Relaxed structures from a DFT study of an adlayer of SiH on Ni/Si-terminated NiSi(010) (axes b < a < c)

They can include metastable forms and reference structures, such as a clean host or a free molecule. Learned potentials proposed many of the starting structures, and made any amorphous part.

A slab (H8Ni40Si48), relaxed in rev-vdW-DF2 with the first 32 atoms held:
96
Lattice="11.2008 0 0 -5.6004 10.3126 0 0 0 25" pbc="T T F"
Ni 1.742 0.04 6
Ni 7.342 0.04 6
Si -0.473 0.931 6
Si 5.128 0.931 6
Ni 1.058 2.618 6
Ni 6.659 2.618 6
Si 3.273 3.509 6
Si 8.873 3.509 6
Ni 1.742 5.196 6
Ni 7.343 5.196 6
Si -0.473 6.087 6
Si 5.128 6.087 6
Ni 1.058 7.774 6
Ni 6.659 7.774 6
Si -2.328 8.666 6
Si 3.273 8.666 6
Si 2.328 1.647 7.682
Si 7.928 1.647 7.682
Ni -1.058 2.538 7.682
Ni 4.542 2.538 7.682
Si 0.473 4.225 7.682
Si 6.073 4.225 7.682
Ni -1.742 5.117 7.682
Ni 3.858 5.117 7.682
Si -3.273 6.803 7.682
Si 2.328 6.803 7.682
Ni -1.058 7.695 7.682
Ni 4.542 7.695 7.682
Si 0.473 9.382 7.682
Si 6.073 9.382 7.682
Ni -1.742 10.273 7.682
Ni 3.858 10.273 7.682
Ni 1.056 2.617 9.329
Ni 6.657 2.617 9.329
Si 3.279 3.538 9.346
Si 8.88 3.538 9.346
Si -2.348 8.668 9.34
Si 3.252 8.668 9.34
Ni 1.735 0.041 9.41
Ni 7.335 0.041 9.41
Si -0.48 0.923 9.354
Si 5.12 0.923 9.354
Ni 1.748 5.226 9.382
Ni 7.348 5.226 9.382
Si -0.483 6.093 9.352
Si 5.117 6.093 9.352
Ni 1.051 7.782 9.37
Ni 6.652 7.782 9.37
Si 2.389 1.711 10.971
Si 7.989 1.711 10.971
Ni -1.027 2.527 11.014
Ni 4.574 2.527 11.014
Si 0.477 4.191 10.975
Si 6.077 4.191 10.975
Ni -1.105 7.681 10.995
Ni 4.495 7.681 10.995
Si 0.388 9.369 11.007
Si 5.989 9.369 11.007
Ni -1.743 5.13 11.071
Ni 3.857 5.13 11.071
Si -3.315 6.814 11.119
Si 2.285 6.814 11.119
Ni -1.728 10.261 11.075
Ni 3.872 10.261 11.074
Ni 1.728 0.104 12.552
Ni 7.329 0.104 12.551
Ni 1.678 5.138 12.595
Ni 7.278 5.138 12.595
Ni 1.212 2.619 12.719
Ni 6.813 2.618 12.719
Si -0.44 6.051 12.742
Si 5.16 6.051 12.742
Ni 0.97 7.854 12.706
Ni 6.57 7.854 12.706
Si -2.491 8.667 12.712
Si 3.11 8.667 12.712
Si -0.528 1.119 12.934
Si 5.072 1.119 12.935
Si 3.438 3.631 12.852
Si 9.038 3.631 12.852
Si 2.908 1.457 13.949
Si 8.509 1.457 13.949
Si -0.024 3.974 14.031
Si 5.576 3.974 14.031
Si -0.993 7.785 14.246
Si 4.607 7.785 14.246
Si -5.104 9.615 14.248
Si 0.496 9.615 14.248
H 2.846 1.45 15.456
H 8.447 1.449 15.456
H 0.042 4.218 15.521
H 5.642 4.218 15.521
H -1.226 7.434 15.689
H 4.374 7.434 15.689
H -4.63 9.853 15.654
H 0.971 9.853 15.654

A slab (H8Ni40Si48), relaxed in rev-vdW-DF2 with the first 32 atoms held:
96
Lattice="11.2008 0 0 -5.6004 10.3126 0 0 0 25" pbc="T T F"
Ni 1.742 0.04 6
Ni 7.342 0.04 6
Si -0.473 0.931 6
Si 5.128 0.931 6
Ni 1.058 2.618 6
Ni 6.659 2.618 6
Si 3.273 3.509 6
Si 8.873 3.509 6
Ni 1.742 5.196 6
Ni 7.343 5.196 6
Si -0.473 6.087 6
Si 5.128 6.087 6
Ni 1.058 7.774 6
Ni 6.659 7.774 6
Si -2.328 8.666 6
Si 3.273 8.666 6
Si 2.328 1.647 7.682
Si 7.928 1.647 7.682
Ni -1.058 2.538 7.682
Ni 4.542 2.538 7.682
Si 0.473 4.225 7.682
Si 6.073 4.225 7.682
Ni -1.742 5.117 7.682
Ni 3.858 5.117 7.682
Si -3.273 6.803 7.682
Si 2.328 6.803 7.682
Ni -1.058 7.695 7.682
Ni 4.542 7.695 7.682
Si 0.473 9.382 7.682
Si 6.073 9.382 7.682
Ni -1.742 10.273 7.682
Ni 3.858 10.273 7.682
Si -0.463 0.937 9.342
Si 5.138 0.937 9.342
Si 3.262 3.514 9.344
Si 8.862 3.514 9.344
Si -0.463 6.093 9.342
Si 5.138 6.093 9.342
Si -2.338 8.67 9.344
Si 3.262 8.67 9.344
Ni 1.738 0.049 9.366
Ni 7.338 0.049 9.367
Ni 1.061 2.63 9.363
Ni 6.662 2.63 9.363
Ni 1.738 5.206 9.367
Ni 7.338 5.205 9.366
Ni 1.061 7.787 9.363
Ni 6.662 7.787 9.364
Si 2.353 1.648 11.015
Si 7.953 1.648 11.015
Ni -1.056 2.522 11.001
Ni 4.544 2.522 11.001
Si 0.443 4.223 11.014
Si 6.043 4.224 11.015
Ni -1.746 5.105 11.001
Ni 3.855 5.106 11
Si -3.248 6.803 11.015
Si 2.353 6.804 11.015
Ni -1.056 7.678 11.001
Ni 4.544 7.679 11.001
Si 0.443 9.38 11.015
Si 6.043 9.38 11.015
Ni -1.746 10.261 11.001
Ni 3.855 10.262 11
Ni 1.613 0.035 12.705
Ni 7.213 0.035 12.704
Ni 1.179 2.615 12.702
Ni 6.778 2.615 12.702
Ni 1.613 5.191 12.704
Ni 7.212 5.191 12.705
Ni 1.178 7.771 12.702
Ni 6.778 7.771 12.702
Si -0.561 1.126 12.9
Si 5.038 1.125 12.9
Si 3.352 3.699 12.889
Si 8.951 3.699 12.89
Si -0.562 6.281 12.9
Si 5.038 6.282 12.9
Si -2.249 8.856 12.89
Si 3.352 8.856 12.889
Si 2.879 1.428 13.982
Si 8.479 1.428 13.981
Si -0.094 4.003 13.976
Si 5.506 4.004 13.977
Si -2.721 6.584 13.981
Si 2.879 6.585 13.981
Si -0.094 9.16 13.976
Si 5.507 9.16 13.976
H 2.843 1.546 15.487
H 8.443 1.546 15.486
H -0.061 4.111 15.482
H 5.538 4.107 15.483
H -2.758 6.704 15.486
H 2.842 6.702 15.486
H -0.062 9.267 15.482
H 5.538 9.264 15.482

A slab (H10Ni40Si50), relaxed in rev-vdW-DF2 with the first 32 atoms held:
100
Lattice="11.2008 0 0 -5.6004 10.3126 0 0 0 25" pbc="T T F"
Ni 1.742 0.04 6
Ni 7.342 0.04 6
Si -0.473 0.931 6
Si 5.128 0.931 6
Ni 1.058 2.618 6
Ni 6.659 2.618 6
Si 3.273 3.509 6
Si 8.873 3.509 6
Ni 1.742 5.196 6
Ni 7.343 5.196 6
Si -0.473 6.087 6
Si 5.128 6.087 6
Ni 1.058 7.774 6
Ni 6.659 7.774 6
Si -2.328 8.666 6
Si 3.273 8.666 6
Si 2.328 1.647 7.682
Si 7.928 1.647 7.682
Ni -1.058 2.538 7.682
Ni 4.542 2.538 7.682
Si 0.473 4.225 7.682
Si 6.073 4.225 7.682
Ni -1.742 5.117 7.682
Ni 3.858 5.117 7.682
Si -3.273 6.803 7.682
Si 2.328 6.803 7.682
Ni -1.058 7.695 7.682
Ni 4.542 7.695 7.682
Si 0.473 9.382 7.682
Si 6.073 9.382 7.682
Ni -1.742 10.273 7.682
Ni 3.858 10.273 7.682
Si -0.472 0.955 9.345
Si 5.125 0.96 9.347
Ni 1.792 5.178 9.3
Ni 7.392 5.18 9.302
Si -2.366 8.684 9.332
Si 3.236 8.683 9.332
Ni 1.696 0.067 9.42
Ni 7.298 0.071 9.412
Ni 1.071 2.629 9.37
Ni 6.671 2.631 9.371
Si 3.317 3.496 9.368
Si 8.917 3.498 9.368
Si -0.449 6.076 9.35
Si 5.15 6.075 9.351
Ni 1.025 7.803 9.407
Ni 6.627 7.799 9.402
Ni 3.79 0.013 10.986
Ni 9.395 0.008 10.98
Si 0.626 4.235 11.036
Si 6.226 4.237 11.036
Ni -1.628 5.093 11.046
Ni 3.964 5.091 11.044
Si -3.274 6.691 10.963
Si 2.325 6.689 10.957
Ni -1.126 7.705 11.03
Ni 4.48 7.699 11.031
Si 2.312 1.829 11.144
Si 7.913 1.821 11.142
Ni -1.044 2.527 11.084
Ni 4.555 2.533 11.092
Si 0.387 9.414 11.1
Si 6 9.389 11.12
Ni 6.549 7.543 12.544
Ni 0.955 7.598 12.503
Ni 1.705 0.168 12.638
Ni 7.304 0.161 12.634
Si -2.575 8.651 12.587
Si 3.041 8.657 12.583
Si -0.446 0.938 12.751
Si 5.157 0.942 12.758
Ni 2.078 5.083 12.802
Ni 7.693 5.078 12.794
Ni 0.836 2.829 12.922
Ni 6.428 2.841 12.926
Si -1.099 6.417 12.948
Si 4.443 6.423 12.948
Si -1.404 3.743 12.952
Si 4.208 3.762 12.962
Si 0.323 4.921 14.14
Si 5.936 4.998 14.117
Si -3.109 6.871 14.116
Si 2.431 6.886 14.111
Si 3.572 0.038 14.195
Si 9.17 0.043 14.196
Si 2.544 3.481 14.521
Si 8.131 3.479 14.515
Si 1.626 1.359 14.583
Si 7.213 1.356 14.575
H -1.73 9.726 15.532
H 3.864 9.738 15.537
H 0.192 5.007 15.634
H 5.816 5.106 15.61
H -3.164 7.053 15.604
H 2.379 7.078 15.598
H 0.843 0.974 15.801
H 6.441 0.967 15.801
H 2.662 4.121 15.873
H 8.244 4.115 15.869

A slab (H10Ni40Si50), relaxed in rev-vdW-DF2 with the first 32 atoms held:
100
Lattice="11.2008 0 0 -5.6004 10.3126 0 0 0 25" pbc="T T F"
Ni 1.742 0.04 6
Ni 7.342 0.04 6
Si -0.473 0.931 6
Si 5.128 0.931 6
Ni 1.058 2.618 6
Ni 6.659 2.618 6
Si 3.273 3.509 6
Si 8.873 3.509 6
Ni 1.742 5.196 6
Ni 7.343 5.196 6
Si -0.473 6.087 6
Si 5.128 6.087 6
Ni 1.058 7.774 6
Ni 6.659 7.774 6
Si -2.328 8.666 6
Si 3.273 8.666 6
Si 2.328 1.647 7.682
Si 7.928 1.647 7.682
Ni -1.058 2.538 7.682
Ni 4.542 2.538 7.682
Si 0.473 4.225 7.682
Si 6.073 4.225 7.682
Ni -1.742 5.117 7.682
Ni 3.858 5.117 7.682
Si -3.273 6.803 7.682
Si 2.328 6.803 7.682
Ni -1.058 7.695 7.682
Ni 4.542 7.695 7.682
Si 0.473 9.382 7.682
Si 6.073 9.382 7.682
Ni -1.742 10.273 7.682
Ni 3.858 10.273 7.682
Si 5.146 0.946 9.322
Si 8.879 3.516 9.343
Si 3.255 3.551 9.328
Ni 7.346 5.214 9.348
Si -2.354 8.654 9.34
Ni 1.729 0.036 9.406
Ni 7.362 0.029 9.369
Si -0.463 0.925 9.352
Ni 1.05 2.646 9.351
Ni 6.673 2.627 9.351
Ni 1.737 5.233 9.382
Si -0.471 6.095 9.351
Si 5.115 6.096 9.353
Ni 1.066 7.777 9.38
Ni 6.638 7.775 9.368
Si 3.285 8.654 9.373
Si 7.992 1.639 10.975
Si 2.378 1.705 10.953
Ni -1.03 2.517 11.012
Ni 4.55 2.569 10.972
Si 6.095 4.221 10.985
Ni -1.756 5.104 11.013
Ni -1.115 7.679 11.026
Si 0.383 9.397 10.957
Ni -1.737 10.286 10.959
Si 0.477 4.244 11.066
Ni 3.857 5.121 11.061
Si -3.321 6.815 11.067
Si 2.299 6.776 11.124
Ni 4.523 7.669 11.082
Si 6.053 9.323 11.056
Ni 3.903 10.248 11.089
Ni 1.847 0.035 12.524
Ni 6.806 2.591 12.647
Ni 7.153 0.077 12.664
Ni 1.178 2.572 12.681
Ni 7.263 5.163 12.708
Ni 0.953 7.815 12.653
Si 3.079 8.746 12.699
Si 5.032 1.157 12.807
Si 5.122 6.046 12.81
Si -0.658 6.163 12.827
Si 3.387 3.642 12.88
Si 8.975 3.65 12.864
Ni 1.565 5.147 12.932
Ni 6.716 7.781 12.905
Si -2.179 8.749 12.885
Si -0.606 1.148 12.966
Si 2.921 1.452 13.927
Si 8.399 1.427 13.991
Si -0.119 3.827 14.038
Si 5.62 3.892 14.013
Si -0.09 9.309 14.028
Si -2.714 6.529 14.057
Si 4.658 7.988 14.247
Si -4.996 9.757 14.241
Si 3.227 5.706 14.478
Si 1.235 6.857 14.638
H 2.887 1.487 15.433
H 8.325 1.567 15.495
H -0.155 3.848 15.547
H 5.717 3.986 15.515
H -0.006 9.47 15.526
H -2.681 6.597 15.566
H 4.53 7.706 15.727
H -4.584 9.986 15.669
H 3.652 5.108 15.784
H 0.283 6.507 15.75

A slab (H10Ni40Si50), relaxed in rev-vdW-DF2 with the first 32 atoms held:
100
Lattice="11.2008 0 0 -5.6004 10.3126 0 0 0 25" pbc="T T F"
Ni 1.742 0.04 6
Ni 7.342 0.04 6
Si -0.473 0.931 6
Si 5.128 0.931 6
Ni 1.058 2.618 6
Ni 6.659 2.618 6
Si 3.273 3.509 6
Si 8.873 3.509 6
Ni 1.742 5.196 6
Ni 7.343 5.196 6
Si -0.473 6.087 6
Si 5.128 6.087 6
Ni 1.058 7.774 6
Ni 6.659 7.774 6
Si -2.328 8.666 6
Si 3.273 8.666 6
Si 2.328 1.647 7.682
Si 7.928 1.647 7.682
Ni -1.058 2.538 7.682
Ni 4.542 2.538 7.682
Si 0.473 4.225 7.682
Si 6.073 4.225 7.682
Ni -1.742 5.117 7.682
Ni 3.858 5.117 7.682
Si -3.273 6.803 7.682
Si 2.328 6.803 7.682
Ni -1.058 7.695 7.682
Ni 4.542 7.695 7.682
Si 0.473 9.382 7.682
Si 6.073 9.382 7.682
Ni -1.742 10.273 7.682
Ni 3.858 10.273 7.682
Si 5.133 0.941 9.333
Si -0.466 0.957 9.34
Ni 6.661 2.615 9.345
Ni 1.76 5.186 9.339
Ni 7.382 5.205 9.309
Si 5.129 6.091 9.348
Si -2.347 8.672 9.338
Si 3.259 8.668 9.342
Ni 7.328 0.048 9.386
Ni 1.723 0.063 9.391
Ni 1.05 2.641 9.374
Si 3.275 3.497 9.355
Si 8.905 3.508 9.367
Si -0.468 6.081 9.371
Ni 6.639 7.8 9.379
Ni 1.052 7.785 9.456
Si 6.142 4.213 10.937
Si 7.939 1.688 11.036
Si 2.345 6.682 11.03
Si -3.272 6.774 10.984
Ni -1.087 7.717 11.048
Ni 4.513 7.692 11.049
Ni -1.783 10.303 10.964
Ni 3.851 10.289 10.996
Si 2.309 1.761 11.105
Ni -1.069 2.533 11.085
Ni 4.508 2.521 11.062
Si 0.514 4.242 11.06
Ni -1.706 5.11 11.075
Ni 3.909 5.077 11.055
Si 6.043 9.404 11.078
Si 0.44 9.457 11.11
Ni 1.049 7.713 12.515
Ni 1.766 0.115 12.639
Ni 7.438 5.126 12.646
Si 3.081 8.736 12.608
Si -0.39 0.909 12.707
Si 5.12 0.897 12.715
Ni 6.499 2.645 12.65
Si 5.231 5.959 12.686
Ni 6.626 7.756 12.655
Si -2.414 8.646 12.69
Ni 7.323 0.215 12.774
Ni 0.888 2.727 12.835
Si -1.899 3.638 12.948
Si 4.072 3.716 12.947
Ni 1.792 5.114 12.857
Si -0.819 6.392 12.943
Si -0.035 4.476 14.148
Si -2.985 6.678 14.071
Si 2.494 6.795 14.126
Si 4.775 7.83 14.101
Si 9.245 0.144 14.232
Si 7.989 2.139 14.227
Si 6.064 4.231 14.197
Si 3.642 0.037 14.28
Si 2.423 3.583 14.526
Si 1.68 1.361 14.566
H 2.093 7.106 15.549
H -3.096 6.891 15.559
H 4.874 7.876 15.605
H 0.838 0.943 15.735
H 7.795 2.436 15.695
H 5.908 4.401 15.677
H -0.086 4.551 15.652
H -1.631 9.826 15.653
H 3.793 10.087 15.683
H 2.614 4.131 15.911

A slab (H10Ni40Si50), relaxed in rev-vdW-DF2 with the first 32 atoms held:
100
Lattice="11.2008 0 0 -5.6004 10.3126 0 0 0 25" pbc="T T F"
Ni 1.742 0.04 6
Ni 7.342 0.04 6
Si -0.473 0.931 6
Si 5.128 0.931 6
Ni 1.058 2.618 6
Ni 6.659 2.618 6
Si 3.273 3.509 6
Si 8.873 3.509 6
Ni 1.742 5.196 6
Ni 7.343 5.196 6
Si -0.473 6.087 6
Si 5.128 6.087 6
Ni 1.058 7.774 6
Ni 6.659 7.774 6
Si -2.328 8.666 6
Si 3.273 8.666 6
Si 2.328 1.647 7.682
Si 7.928 1.647 7.682
Ni -1.058 2.538 7.682
Ni 4.542 2.538 7.682
Si 0.473 4.225 7.682
Si 6.073 4.225 7.682
Ni -1.742 5.117 7.682
Ni 3.858 5.117 7.682
Si -3.273 6.803 7.682
Si 2.328 6.803 7.682
Ni -1.058 7.695 7.682
Ni 4.542 7.695 7.682
Si 0.473 9.382 7.682
Si 6.073 9.382 7.682
Ni -1.742 10.273 7.682
Ni 3.858 10.273 7.682
Si 5.128 0.961 9.336
Ni 1.047 2.636 9.338
Ni 6.671 2.628 9.326
Si 3.286 3.529 9.337
Ni 1.768 5.223 9.345
Si 5.156 6.074 9.337
Si -2.379 8.661 9.331
Si 3.263 8.673 9.349
Ni 1.709 0.054 9.397
Ni 7.339 0.06 9.443
Si -0.488 0.946 9.366
Si 8.905 3.521 9.383
Ni 7.364 5.189 9.352
Si -0.495 6.071 9.386
Ni 1.035 7.772 9.354
Ni 6.642 7.774 9.381
Si 0.321 9.36 10.935
Si 2.33 1.74 10.996
Ni 4.56 2.55 11.02
Si 0.548 4.243 10.99
Ni 3.929 5.122 11.011
Si 2.359 6.813 11.007
Ni -1.166 7.668 11.012
Ni 4.536 7.684 11.033
Ni -1.794 10.303 10.982
Si 7.932 1.742 11.08
Ni -1.029 2.537 11.081
Si 6.183 4.159 11.061
Ni -1.709 5.072 11.124
Si -3.345 6.73 11.089
Si 6.022 9.37 11.051
Ni 3.846 10.268 11.071
Ni 7.158 0.008 12.581
Ni 1.72 0.119 12.59
Ni 1.919 5.213 12.602
Ni 0.941 7.736 12.62
Ni 1.072 2.695 12.733
Si 3.068 8.673 12.696
Si 3.46 3.618 12.834
Si 5.072 6.037 12.771
Ni 6.698 7.773 12.846
Si -2.247 8.826 12.849
Si 10.615 1.005 12.882
Si 4.926 1.107 12.857
Ni 6.683 2.543 12.858
Ni 7.219 5.146 12.874
Si -0.872 6.365 12.936
Si -1.098 3.808 13.055
Si 8.466 1.14 14.041
Si 2.826 1.526 13.975
Si -0.11 9.3 13.957
Si 5.476 4.013 14.126
Si -2.894 6.694 14.153
Si 4.583 7.799 14.245
Si 8.149 3.585 14.3
Si -5.071 9.583 14.267
Si 1.307 6.504 14.415
Si 0.759 4.26 14.465
H 8.486 0.682 15.486
H 2.785 1.573 15.482
H 0.035 9.403 15.456
H 5.417 4.236 15.617
H -2.867 6.888 15.647
H 1.81 7.053 15.72
H 4.417 7.5 15.711
H -4.696 9.837 15.699
H 0.975 3.623 15.811
H 8.219 3.74 15.792

A slab (H12Ni40Si52), relaxed in rev-vdW-DF2 with the first 32 atoms held:
104
Lattice="11.2008 0 0 -5.6004 10.3126 0 0 0 25" pbc="T T F"
Ni 1.742 0.04 6
Ni 7.342 0.04 6
Si -0.473 0.931 6
Si 5.128 0.931 6
Ni 1.058 2.618 6
Ni 6.659 2.618 6
Si 3.273 3.509 6
Si 8.873 3.509 6
Ni 1.742 5.196 6
Ni 7.343 5.196 6
Si -0.473 6.087 6
Si 5.128 6.087 6
Ni 1.058 7.774 6
Ni 6.659 7.774 6
Si -2.328 8.666 6
Si 3.273 8.666 6
Si 2.328 1.647 7.682
Si 7.928 1.647 7.682
Ni -1.058 2.538 7.682
Ni 4.542 2.538 7.682
Si 0.473 4.225 7.682
Si 6.073 4.225 7.682
Ni -1.742 5.117 7.682
Ni 3.858 5.117 7.682
Si -3.273 6.803 7.682
Si 2.328 6.803 7.682
Ni -1.058 7.695 7.682
Ni 4.542 7.695 7.682
Si 0.473 9.382 7.682
Si 6.073 9.382 7.682
Ni -1.742 10.273 7.682
Ni 3.858 10.273 7.682
Si -0.461 0.948 9.35
Si 5.136 0.934 9.324
Si 8.86 3.52 9.325
Ni 7.326 5.193 9.335
Si -0.468 6.08 9.331
Si -2.353 8.681 9.319
Ni 7.35 0.042 9.381
Ni 1.744 0.066 9.365
Ni 1.079 2.638 9.419
Ni 6.659 2.64 9.352
Si 3.29 3.551 9.354
Ni 1.747 5.215 9.372
Si 5.104 6.092 9.392
Ni 1.075 7.762 9.354
Ni 6.631 7.803 9.407
Si 3.283 8.652 9.366
Si -3.238 6.769 10.935
Si 2.406 1.647 11.046
Si 7.949 1.699 10.994
Ni -1.089 2.538 11.011
Ni 4.599 2.542 10.97
Si 0.378 4.27 10.996
Ni -1.768 5.091 11.022
Ni -1.042 7.682 10.963
Si 0.422 9.346 10.955
Ni -1.747 10.252 11.031
Ni 3.86 10.284 11.036
Si 6.089 4.248 11.077
Si 2.37 6.817 11.08
Ni 4.525 7.697 11.087
Si 6.013 9.464 11.051
Ni 3.893 5.127 11.166
Ni 6.682 7.811 12.45
Ni 7.281 0.04 12.522
Ni 1.054 2.664 12.483
Si 5.194 0.979 12.648
Si 3.168 3.529 12.641
Ni 1.73 0.049 12.725
Ni 1.576 5.199 12.662
Ni 7.379 5.273 12.681
Si -0.588 6.281 12.727
Ni 1.13 7.76 12.747
Si -2.377 8.472 12.657
Si -0.502 1.087 12.832
Ni 6.796 2.599 12.828
Si 8.975 3.53 12.824
Si 3.274 8.788 12.777
Si 5.159 6.179 12.901
Si 8.521 1.266 13.951
Si 0.367 9.303 14.138
Si -1.973 10.282 14.132
Si 4.716 2.807 14.233
Si -2.318 6.005 14.331
Si 6.449 4.332 14.411
Si -4.692 9.02 14.36
Si 1.018 3.845 14.45
Si 1.713 6.419 14.573
Si -1.229 4.024 14.946
Si 4.294 8.773 14.914
Si 4.012 6.489 14.994
H 8.309 1.3 15.438
H -2.631 6.938 15.473
H 3.629 0.127 15.626
H 4.481 2.336 15.641
H 1.922 3.395 15.569
H -3.835 8.795 15.58
H 0.724 9.625 15.57
H 6.91 4.349 15.842
H 0.871 6.551 15.814
H 3.626 9.581 15.99
H -1.722 3.178 16.085
H 4.493 5.723 16.195

A slab (H12Ni40Si52), relaxed in rev-vdW-DF2 with the first 32 atoms held:
104
Lattice="11.2008 0 0 -5.6004 10.3126 0 0 0 25" pbc="T T F"
Ni 1.742 0.04 6
Ni 7.342 0.04 6
Si -0.473 0.931 6
Si 5.128 0.931 6
Ni 1.058 2.618 6
Ni 6.659 2.618 6
Si 3.273 3.509 6
Si 8.873 3.509 6
Ni 1.742 5.196 6
Ni 7.343 5.196 6
Si -0.473 6.087 6
Si 5.128 6.087 6
Ni 1.058 7.774 6
Ni 6.659 7.774 6
Si -2.328 8.666 6
Si 3.273 8.666 6
Si 2.328 1.647 7.682
Si 7.928 1.647 7.682
Ni -1.058 2.538 7.682
Ni 4.542 2.538 7.682
Si 0.473 4.225 7.682
Si 6.073 4.225 7.682
Ni -1.742 5.117 7.682
Ni 3.858 5.117 7.682
Si -3.273 6.803 7.682
Si 2.328 6.803 7.682
Ni -1.058 7.695 7.682
Ni 4.542 7.695 7.682
Si 0.473 9.382 7.682
Si 6.073 9.382 7.682
Ni -1.742 10.273 7.682
Ni 3.858 10.273 7.682
Si -0.441 0.928 9.341
Si 5.135 0.932 9.324
Si 8.872 3.522 9.317
Si 3.244 3.556 9.326
Ni 7.335 5.208 9.333
Si -0.469 6.093 9.332
Si -2.361 8.647 9.341
Ni 7.35 0.015 9.374
Ni 1.74 0.053 9.387
Ni 1.065 2.641 9.387
Ni 6.667 2.641 9.373
Ni 1.732 5.232 9.39
Si 5.106 6.113 9.373
Ni 1.075 7.772 9.36
Ni 6.647 7.784 9.378
Si 3.316 8.651 9.385
Si 8.03 1.641 10.909
Ni 4.544 2.567 10.923
Si 0.356 9.355 10.943
Ni -1.03 2.54 11
Si 0.426 4.247 11.05
Si 6.081 4.28 11.023
Ni -1.769 5.083 10.99
Ni -1.092 7.641 11.034
Ni -1.788 10.275 10.997
Si 2.355 1.696 11.084
Ni 3.885 5.146 11.091
Si -3.331 6.706 11.058
Si 2.386 6.861 11.061
Ni 4.563 7.691 11.15
Si 6.088 9.37 11.081
Ni 3.913 10.259 11.05
Ni 7.21 0.033 12.505
Ni 6.811 2.595 12.551
Ni 1.692 5.245 12.591
Si -2.369 8.617 12.64
Ni 1.735 0.064 12.743
Si 5.152 1.126 12.654
Ni 1.096 2.644 12.708
Si 3.31 3.59 12.738
Si -0.473 6.156 12.685
Ni 6.686 7.713 12.684
Ni 1.093 7.801 12.724
Si -0.476 0.971 12.802
Si 8.917 3.55 12.781
Si 3.245 8.813 12.785
Ni 7.183 5.097 12.935
Si 4.978 6.099 12.991
Si 8.384 1.301 13.898
Si 5.397 3.66 13.953
Si 3.593 0.238 14.116
Si 0.235 9.338 14.084
Si -0.544 2.958 14.345
Si -2.014 5.568 14.369
Si -4.737 9.225 14.5
Si 1.48 4.091 14.584
Si 1.575 6.545 14.603
Si 7.268 6.784 14.626
Si 4.225 8.87 14.942
Si 3.853 6.601 15.086
H 8.133 1.504 15.371
H 5.387 3.513 15.457
H 0.567 9.561 15.541
H 3.608 0.42 15.611
H 2.448 3.523 15.586
H -0.898 2.353 15.675
H -1.651 4.985 15.71
H 0.643 6.713 15.776
H -3.978 9.375 15.799
H 6.52 6.36 15.861
H 3.525 9.744 15.943
H 4.235 5.771 16.276

A slab (H12Ni40Si52), relaxed in rev-vdW-DF2 with the first 32 atoms held:
104
Lattice="11.2008 0 0 -5.6004 10.3126 0 0 0 25" pbc="T T F"
Ni 1.742 0.04 6
Ni 7.342 0.04 6
Si -0.473 0.931 6
Si 5.128 0.931 6
Ni 1.058 2.618 6
Ni 6.659 2.618 6
Si 3.273 3.509 6
Si 8.873 3.509 6
Ni 1.742 5.196 6
Ni 7.343 5.196 6
Si -0.473 6.087 6
Si 5.128 6.087 6
Ni 1.058 7.774 6
Ni 6.659 7.774 6
Si -2.328 8.666 6
Si 3.273 8.666 6
Si 2.328 1.647 7.682
Si 7.928 1.647 7.682
Ni -1.058 2.538 7.682
Ni 4.542 2.538 7.682
Si 0.473 4.225 7.682
Si 6.073 4.225 7.682
Ni -1.742 5.117 7.682
Ni 3.858 5.117 7.682
Si -3.273 6.803 7.682
Si 2.328 6.803 7.682
Ni -1.058 7.695 7.682
Ni 4.542 7.695 7.682
Si 0.473 9.382 7.682
Si 6.073 9.382 7.682
Ni -1.742 10.273 7.682
Ni 3.858 10.273 7.682
Si 5.133 0.93 9.336
Si 8.866 3.507 9.321
Si 3.245 3.551 9.333
Ni 7.332 5.203 9.326
Si -0.452 6.106 9.317
Si -2.355 8.645 9.343
Ni 1.746 0.047 9.371
Ni 7.353 0.027 9.362
Si -0.454 0.929 9.354
Ni 1.062 2.633 9.397
Ni 6.661 2.635 9.394
Ni 1.738 5.233 9.389
Si 5.098 6.114 9.371
Ni 1.083 7.789 9.368
Ni 6.646 7.777 9.363
Si 3.317 8.665 9.389
Ni -1.765 5.097 10.946
Si 8.018 1.631 10.953
Ni -1.046 2.541 11.03
Ni 4.522 2.57 10.956
Si 0.412 4.254 11.03
Si 6.05 4.302 11.007
Ni -1.072 7.651 11.028
Si 0.404 9.371 10.992
Ni -1.768 10.256 11.006
Si 2.351 1.659 11.08
Ni 3.864 5.152 11.091
Si -3.335 6.706 11.05
Si 2.378 6.872 11.077
Ni 4.563 7.688 11.141
Si 6.119 9.338 11.063
Ni 3.91 10.267 11.086
Ni 6.732 2.632 12.53
Ni 7.231 0.051 12.611
Ni 1.659 5.24 12.593
Si -2.346 8.57 12.647
Ni 1.792 0.017 12.739
Si -0.363 0.854 12.716
Si 5.134 1.101 12.66
Ni 1.066 2.638 12.661
Si 8.843 3.575 12.739
Si -0.495 6.165 12.68
Ni 6.69 7.697 12.695
Si 3.291 3.607 12.757
Ni 1.106 7.793 12.763
Si 3.278 8.818 12.787
Ni 7.129 5.118 12.938
Si 4.937 6.124 13.001
Si 5.364 3.705 13.969
Si 8.028 1.501 14.088
Si 3.62 0.194 14.152
Si 0.25 9.309 14.153
Si -0.733 2.652 14.251
Si -2.03 5.533 14.357
Si 1.356 3.994 14.513
Si -4.726 9.207 14.506
Si 1.537 6.472 14.625
Si 7.263 6.764 14.642
Si 4.221 8.88 14.945
Si 3.818 6.609 15.109
H 7.743 1.822 15.539
H 5.375 3.543 15.468
H 3.605 0.416 15.641
H 2.25 3.414 15.582
H 0.555 9.492 15.623
H -0.884 2.317 15.716
H -1.642 4.923 15.675
H 0.6 6.644 15.793
H -3.979 9.371 15.811
H 6.525 6.37 15.892
H 3.529 9.824 15.891
H 4.233 5.769 16.282
